Computed properties of Sc6Ir3RuTl2 (I4mm)

This crystal was modelled from Sc3Ru2In (P4/mmm; itself a constructed crystal) by replacing In by Al, then replacing Al by Tl, then replacing 75% of the Ru by Ir in an ordered pattern.

How was it computed?
Structure relaxed by r2SCAN in a DFT program. Relaxed separately: PBEsol and the machine-learned potential PET-OMat-S.

Computing times, on virtual CPUs of a shared AMD EPYC server
Method | k-points | One run
r2SCAN | 7×7×7 | 2.4 min on 1 CPU
PBEsol | 7×7×7 | 76 s on 1 CPU
PET-OMat-S | n/a | under 1 s on 1 CPU
PBEsol+DMFT (w2dynamics) | 8×8×8 | not given
One run is the wall time to compute the 12-atom cell from scratch, at fixed geometry with those k-points, plus any analysis of its bands, orbitals and charges, which differs between methods. DMFT's k-points and times are for primitive cells, which can have fewer atoms, and one run covers its bands and all the iterations of its loop.

The density of states is a broadened average over interpolated bands, and can be 20% or more from the value at the Fermi level itself.

Where are the atoms?
The crystal is tetragonal (I4mm). Its primitive cell in POSCAR format:
Sc6Ir3RuTl2
1.0
-3.1904 3.1904 0
-3.1904 -3.1904 0
0 3.1904 11.0509
Sc Ir Ru Tl
6 3 1 2
Direct
0.0016 0.9984 0.9967
0.5016 0.4984 0.9967
0.8525 0.1475 0.2951
0.3525 0.6475 0.2951
0.6462 0.3538 0.7075
0.1462 0.8538 0.7075
0.9242 0.5758 0.1516
0.4247 0.0753 0.1506
0.0758 0.4242 0.8485
0.5761 0.9239 0.8479
0.7488 0.7512 0.5024
0.2498 0.2502 0.5003

What is known of its stability?
At 0 K, r2SCAN finds no imaginary vibration at the zone centre. Its r2SCAN energy of mixing from Sc3Ru2Tl and Sc3Ir2Tl in the P4/mmm structure is −11 meV/atom.

What does the calculation predict?
Property | Method and value
Formation energy (eV/atom) | r2SCAN gives −0.827, PBEsol gives −0.742, PET-OMat-S gives −0.720
Volume per atom (Å³) | r2SCAN gives 18.75, PBEsol gives 18.27, PET-OMat-S gives 19.11
Bulk modulus (GPa) | PBEsol gives 103, PET-OMat-S gives 94
Density of states within 0.4 eV of E_F (states/eV per atom) | r2SCAN gives 0.37, PBEsol gives 0.42

It has no band gap in r2SCAN, and the states at the Fermi level are mainly Sc d and Tl p. Dynamical mean-field theory (PBEsol+DMFT in w2dynamics; U = 4.7 eV and J = 0.62 eV on Ru d) describes the paramagnet at 600 K. Such results depend on U and J. The paramagnet is a Fermi liquid. It has a mass enhancement of 1.0 and no large unscreened d moment.